Relaxed surfaces of SrZrP2O8 (P-1)

Miller indices refer to the conventional cell with roughly a = 5.2 Å, b = 7.9 Å, c = 8.0 Å, alpha = 92.3°, beta = 96.0°, gamma = 90.3°. A slab's termination, or an adsorbate's site, needn't be the most stable one. Unless it was free, the lattice is the bulk crystal's, which may come from another functional.

A (001) slab (16 O, 4 P, 2 Sr and 2 Zr atoms), relaxed in RPBE with the first 13 atoms held:
24
Lattice="5.2434 0 0 -0.1162 7.9821 0 0 0 23.3024" pbc="T T F"
O 4.602 4.745 6.671
O 3.909 7.291 6.842
P 3.754 5.884 7.376
O 2.242 5.443 7.551
Zr 0.661 4.258 8.265
O 2.041 2.523 8.418
Sr 0.538 0.192 8.635
O 4.617 2.554 8.585
O 4.49 5.822 8.803
P 3.277 2.233 9.341
O 3.307 0.738 9.73
O 1.033 4.667 10.22
O 3.172 3.167 10.582
O 0.903 7.095 11.073
P 0.928 5.6 11.462
O 4.959 2.011 11.999
O 4.832 5.28 12.218
Sr 3.664 7.641 12.164
O 2.164 5.308 12.385
Zr 3.542 3.574 12.538
O 1.962 2.39 13.251
P 0.449 1.949 13.426
O 0.293 0.542 13.96
O 4.847 3.089 14.132

A (001) slab (32 O, 8 P, 4 Sr and 4 Zr atoms), relaxed in r2SCAN:
48
Lattice="5.1421 0 0 -0.0452 7.7537 0 0 0 30.5851" pbc="T T F"
O 4.408 4.667 7.814
O 3.868 7.201 8.075
P 3.66 5.811 8.574
O 2.143 5.461 8.763
Zr 0.629 4.098 9.3
O 2.088 2.517 9.424
O 4.603 2.359 9.592
Sr 0.738 0.117 9.731
O 4.417 5.661 9.953
P 3.269 2.162 10.362
O 3.156 0.712 10.802
O 0.981 4.329 11.259
O 3.29 3.129 11.554
O 1.089 6.77 12.037
P 0.986 5.307 12.43
O 4.998 1.758 12.977
O 4.817 5.1 13.227
Sr 3.463 7.327 13.201
O 2.173 4.929 13.332
Zr 3.645 3.403 13.535
O 2.23 1.836 13.957
P 0.729 1.629 14.261
O 0.43 0.331 14.945
O 0.163 2.892 15.008
O 3.291 4.131 15.577
O 3.025 6.692 15.64
P 2.725 5.394 16.324
O 1.224 5.187 16.628
Zr 4.951 3.62 17.051
O 1.281 2.094 17.253
O 3.78 1.923 17.358
Sr 5.088 7.45 17.384
O 3.599 5.265 17.608
P 2.468 1.716 18.155
O 2.365 0.253 18.548
O 0.164 3.894 19.031
O 2.473 2.694 19.326
O 0.298 6.311 19.783
P 0.185 4.861 20.223
O 4.179 1.362 20.632
Sr 2.716 6.906 20.854
O 3.993 4.664 20.993
O 1.366 4.506 21.161
Zr 2.825 2.925 21.285
O 1.311 1.562 21.822
P 4.937 1.212 22.011
O 4.683 7.576 22.51
O 4.189 2.356 22.771

A (010) slab (32 O, 8 P, 4 Sr and 4 Zr atoms), relaxed in r2SCAN:
48
Lattice="5.1421 0 0 0.8214 7.8657 0 0 0 30.5197" pbc="T T F"
O 1.328 0.233 8.126
Sr 1.553 5.811 8.057
O 4.011 5.053 8.191
P 1.57 1.053 9.369
O 0.811 2.392 9.428
O 3.064 1.208 9.68
P 4.055 5.135 9.718
O 5.374 5.847 10.09
O 2.874 6.008 10.167
O 3.994 3.81 10.444
O 0.869 0.384 10.631
Zr 4.468 1.92 11.016
Zr 1.438 6.394 11.721
O 1.829 4.446 12.047
O 4.134 -0.001 12.106
O 3.034 2.341 12.592
O 0.519 2.435 12.687
P 1.826 3.217 12.954
O 2.862 6.9 13.194
O 5.216 5.898 13.356
P 4.363 7.206 13.403
O 1.877 3.582 14.435
O 3.834 0.103 14.65
Sr 4.345 2.54 14.966
Sr 1.528 6.046 15.553
O 1.218 0.617 15.87
O 3.996 5.004 16.085
P 1.51 1.38 17.117
O 0.657 2.688 17.164
O 3.011 1.686 17.326
P 4.047 5.368 17.565
O 5.355 6.151 17.833
O 2.839 6.245 17.928
O 0.917 0.721 18.414
O 4.044 4.14 18.473
Zr 4.435 2.192 18.798
Zr 1.406 6.666 19.504
O 4.183 0.336 19.889
O 1.88 4.776 20.075
O 2.999 2.577 20.353
O 0.499 2.739 20.43
P 1.818 3.451 20.802
O 2.81 7.378 20.84
O 5.062 6.194 21.091
P 4.303 7.533 21.151
O 1.862 3.533 22.329
O 3.723 0.487 22.394
Sr 4.321 2.775 22.462

A (011) slab (32 O, 8 P, 4 Sr and 4 Zr atoms), relaxed in r2SCAN with the first 16 atoms held:
48
Lattice="5.1421 0 0 0.7762 11.2984 0 0 0 25.9111" pbc="T T F"
P 1.514 7.695 10.913
Zr 4.43 9.483 11.612
Sr 0.751 4.158 11.846
P 0.995 0.375 12.066
O 0.952 8.091 12.329
O 2.959 10.773 12.455
O 5.609 10.948 12.495
O 1.079 1.691 12.819
O 3.151 3.726 13.092
O 4.54 5.767 13.416
O 2.047 5.942 13.456
O 4.054 8.624 13.582
P 3.235 5.041 13.845
Sr 3.48 1.259 14.065
Zr 0.576 7.232 14.299
P 3.492 9.021 14.998
O 4.486 2.756 7.789
O 3.879 9.26 7.783
O 2.174 0.321 7.965
O 5.401 11.272 8.138
P 4.039 10.621 8.408
Sr 4.377 7.141 8.742
Zr 0.711 1.484 8.767
P 3.733 3.395 8.99
O 3.763 4.904 8.961
O 2.266 2.909 9.117
O 3.948 10.487 9.972
O 0.695 8.704 10.076
O 4.589 2.817 10.171
O 1.137 6.296 10.485
O 0.939 0.575 10.565
O 3.034 7.945 10.858
O 1.972 8.77 15.053
O 3.291 4.842 15.346
O 3.87 10.42 15.426
O 4.783 2.6 15.74
O 4.311 8.011 15.835
O 1.059 6.228 15.939
O 1.964 2.508 16.794
O 0.468 0.513 16.95
P 0.497 2.022 16.921
Zr 3.519 3.933 17.144
Sr 5.771 9.575 17.169
P 0.967 6.094 17.503
O 4.747 5.443 17.773
O 2.056 5.096 17.947
O 4.886 2.661 18.122
O 1.128 7.455 18.128

A (021) slab (64 O, 16 P, 8 Sr and 8 Zr atoms), relaxed in r2SCAN with the first 48 atoms held:
96
Lattice="5.1421 0 0 1.5976 17.8586 0 0 0 31.5347" pbc="T T F"
O 3.151 1.069 12.793
O 1.747 9.554 12.812
O 2.815 12.257 12.769
P 4.314 12.628 12.798
Sr 5.077 16.282 12.976
Zr 4.43 7.004 13.12
O 5.192 11.443 13.298
O 0.952 5.46 13.384
O 4.616 13.855 13.601
O 4.54 2.917 13.719
O 2.047 3.071 13.81
P 3.235 2.095 13.908
P 1.771 8.955 14.215
O 2.959 7.98 14.314
O 5.609 8.134 14.405
O 1.988 15.055 14.523
O 4.054 5.591 14.739
O 6.554 17.466 14.826
Zr 0.576 4.047 15.003
Sr 1.527 12.628 15.147
O 3.26 1.497 15.311
O 1.855 9.982 15.33
P 2.291 16.281 15.326
O 3.789 16.652 15.354
O 0.925 2.467 16.223
O 1.994 5.17 16.18
P 3.492 5.541 16.209
O 3.927 11.84 16.205
Sr 4.256 9.194 16.388
Zr 5.206 17.775 16.532
O 4.37 4.356 16.709
O 1.728 16.232 16.795
O 3.795 6.768 17.012
O 5.316 13.688 17.13
O 2.824 13.842 17.221
P 4.011 12.867 17.32
P 0.95 1.868 17.626
O 2.138 0.892 17.725
O 4.787 1.047 17.816
O 1.166 7.967 17.934
O 5.733 10.379 18.237
O 4.831 16.362 18.151
Zr 1.353 14.818 18.414
Sr 0.706 5.54 18.558
O 1.034 2.894 18.741
P 1.469 9.194 18.737
O 4.036 12.268 18.723
O 2.968 9.565 18.766
O 1.907 11.444 7.75
O 6.306 13.888 8.1
Sr 1.557 9.236 8.533
P 2.098 12.723 8.524
O 3.588 13.126 8.597
O 3.915 8.455 9.128
O 3.56 15.837 9.181
Zr 4.944 14.196 9.69
O 1.615 12.576 10.008
P 4.017 9.232 10.436
O 5.336 10.049 10.361
O 2.846 10.243 10.431
O 6.441 15.514 10.502
P 2.787 16.008 10.51
O 2.775 17.41 11.118
O 1.362 4.198 11.195
O 4.833 12.732 11.327
O 0.75 6.703 11.422
O 3.645 15.051 11.391
Zr 1.391 11.2 11.618
O 4.006 8.473 11.74
Sr 0.869 1.928 11.815
P 1.574 5.505 11.921
O 3.064 5.832 12.093
O 2.718 15.99 19.442
P 4.209 16.317 19.613
Sr 3.316 2.035 19.72
O 1.777 13.349 19.795
Zr 4.391 10.622 19.916
O 2.138 6.771 20.144
O 5.033 15.119 20.112
O 0.95 9.09 20.207
O 4.421 17.624 20.34
O 3.008 4.412 20.417
P 2.995 5.814 21.024
O 4.484 6.308 21.033
O 2.937 11.579 21.104
P 1.766 12.59 21.099
O 5.589 11.773 21.174
O 4.168 9.246 21.527
Zr 0.839 7.626 21.845
O 2.223 5.985 22.354
O 1.868 13.367 22.407
O 2.195 8.696 22.938
P 3.684 9.099 23.01
Sr 4.226 12.586 23.002
O 4.618 7.934 23.434
O 3.875 10.378 23.785
